Relaxed structures: P4/nmm BiOF(001) on P4/nmm BiOCl(001)

1 cell of BiOF(001) on 1 of BiOCl(001), with [010] along [100]; the film is strained by +4.4% and +4.4% in the plane and −4.2% along its normal. The learned potential PET-MAD placed the film on the substrate, for up to three pairs of terminations. DFT then relaxed up to 6 Å on each side of the interface, with the rest of the substrate held and the rest of the film rigid, and the same atoms of each slab alone.

The interface (12 Bi, 6 Cl, 6 F and 12 O atoms), relaxed in r2SCAN+rVV10:
36
Lattice="3.8929 0 0 0 3.8929 0 0 0 51.84" pbc="T T F"
Cl 1.946 0.005 6.789
Bi 3.888 1.946 8.164
O 3.892 0.004 9.419
O 1.945 1.949 9.417
Bi 1.944 0.005 10.667
Cl 0 1.946 12.007
Cl 1.946 0 14.181
Bi 0 1.946 15.512
O 0 0 16.77
O 1.946 1.946 16.77
Bi 1.946 0 18.028
Cl 0 1.946 19.358
Cl 1.946 0 21.533
Bi 3.892 1.952 22.872
O 0.001 0.005 24.125
O 1.947 1.951 24.125
Bi 1.945 0.004 25.375
Cl 0.01 1.96 26.667
F 1.854 3.846 28.768
Bi 3.279 1.44 29.766
O 1.5 1.593 31.011
O 3.439 3.549 31.016
Bi 1.378 3.429 32.253
F 3.655 1.801 33.147
F 1.52 3.581 34.878
Bi 3.476 1.636 35.743
O 1.527 1.635 36.975
O 3.474 3.581 36.974
Bi 1.528 3.584 38.204
F 3.468 1.63 39.072
F 1.713 3.394 40.779
Bi 3.331 1.781 41.689
O 1.489 1.667 42.919
O 3.444 3.623 42.92
Bi 1.304 3.809 44.188
F 3.714 1.386 45.054

The strained slab of P4/nmm BiOF(001) alone (6 Bi, 6 F and 6 O atoms), relaxed in r2SCAN+rVV10:
18
Lattice="3.8929 0 0 0 3.8929 0 0 0 30.24" pbc="T T F"
F 1.782 3.849 7.055
Bi 3.26 1.436 7.907
O 1.514 1.628 9.168
O 3.452 3.582 9.168
Bi 1.39 3.459 10.404
F 3.671 1.845 11.299
F 1.533 3.599 13.027
Bi 3.489 1.654 13.892
O 1.541 1.654 15.124
O 3.487 3.599 15.123
Bi 1.542 3.603 16.353
F 3.482 1.648 17.221
F 1.726 3.413 18.928
Bi 3.344 1.799 19.838
O 1.503 1.685 21.068
O 3.458 3.641 21.069
Bi 1.317 3.827 22.337
F 3.727 1.404 23.204
